Relaxed structures: Sc2CuGeN4

Films of Sc2CuGeN4 with (11-20) faces were cut to different thicknesses. Each has the bulk's composition, and bare surfaces. Indices refer to the conventional cell of the ordered crystal (P-6m2). The in-plane lattice was held at the bulk's, and all atoms relaxed.

The (11-20) surface of Sc2CuGeN4 (P-6m2), 5.1 Å film, relaxed in PBEsol (Quantum ESPRESSO):
24
Lattice="9.6465 0 0 0 5.8783 0 0 0 16.395" pbc="T T F"
N 4.823 0.98 6.171
Sc 2.736 1.014 6.362
Sc 6.911 1.014 6.362
N 1.85 5.025 6.443
N 7.797 5.025 6.443
N 0 2.718 6.641
Ge 0 4.645 6.647
Cu 4.823 5.163 6.84
Ge 0 1.83 8.197
N 2.854 1.881 8.197
Cu 4.823 1.885 8.197
N 6.792 1.881 8.197
N 4.823 3.931 8.197
Sc 2.631 3.987 8.197
Sc 7.016 3.987 8.197
N 0 5.87 8.197
Cu 4.823 5.163 9.555
Ge 0 4.645 9.748
N 0 2.718 9.754
Sc 2.736 1.014 10.033
Sc 6.911 1.014 10.033
N 1.85 5.025 9.952
N 7.797 5.025 9.952
N 4.823 0.98 10.224

The (11-20) surface of Sc2CuGeN4 (P-6m2), 6.8 Å film, relaxed in PBEsol (Quantum ESPRESSO):
32
Lattice="9.6465 0 0 0 5.8783 0 0 0 18.0925" pbc="T T F"
N 4.823 1.051 6.08
Sc 2.604 0.974 6.29
Sc 7.043 0.974 6.29
N 0 2.309 6.327
N 1.658 5.072 6.621
N 7.988 5.072 6.621
Ge 0 4.283 6.726
Cu 4.823 5.333 6.901
Cu 4.823 1.835 8.034
Ge 0 1.867 8.075
N 2.78 1.857 8.063
N 6.867 1.857 8.063
Sc 2.737 3.948 8.138
Sc 6.91 3.948 8.138
N 4.823 3.979 8.09
N 0 3.647 8.643
N 0 0.708 9.45
Sc 2.737 1.009 9.955
N 4.823 1.04 10.002
Sc 6.91 1.009 9.955
Ge 0 4.806 10.017
N 2.78 4.796 10.029
N 6.867 4.796 10.029
Cu 4.823 4.774 10.058
Cu 4.823 2.394 11.192
Ge 0 1.344 11.366
N 1.658 2.133 11.471
N 7.988 2.133 11.471
Sc 2.604 3.913 11.803
Sc 7.043 3.913 11.803
N 0 5.248 11.766
N 4.823 3.99 12.013

The (11-20) surface of Sc2CuGeN4 (P-6m2), 8.5 Å film, relaxed in PBEsol (Quantum ESPRESSO):
40
Lattice="9.6465 0 0 0 5.8783 0 0 0 19.79" pbc="T T F"
N 4.823 0.967 6.048
Sc 2.754 1.03 6.224
Sc 6.893 1.03 6.224
N 1.8 5.131 6.383
N 7.846 5.131 6.383
Ge 0 4.846 6.76
Cu 4.823 5.186 6.779
N 0 2.942 6.905
Sc 2.651 3.935 8.026
Sc 6.995 3.935 8.026
N 2.849 1.866 8.056
Cu 4.823 1.874 8.09
N 6.797 1.866 8.056
N 4.823 3.975 8.131
Ge 0 1.891 8.306
N 0 0.112 8.386
N 4.823 0.767 9.895
Sc 2.747 0.857 9.895
Sc 6.9 0.857 9.895
N 0 2.753 9.895
N 2.034 4.684 9.895
Cu 4.823 4.697 9.895
N 7.613 4.684 9.895
Ge 0 4.874 9.895
N 0 0.112 11.404
Ge 0 1.891 11.484
N 2.849 1.866 11.734
Cu 4.823 1.874 11.7
N 6.797 1.866 11.734
N 4.823 3.975 11.659
Sc 2.651 3.935 11.764
Sc 6.995 3.935 11.764
N 0 2.942 12.885
Ge 0 4.846 13.03
Cu 4.823 5.186 13.011
N 1.8 5.131 13.407
N 7.846 5.131 13.407
Sc 2.754 1.03 13.566
Sc 6.893 1.03 13.566
N 4.823 0.967 13.742
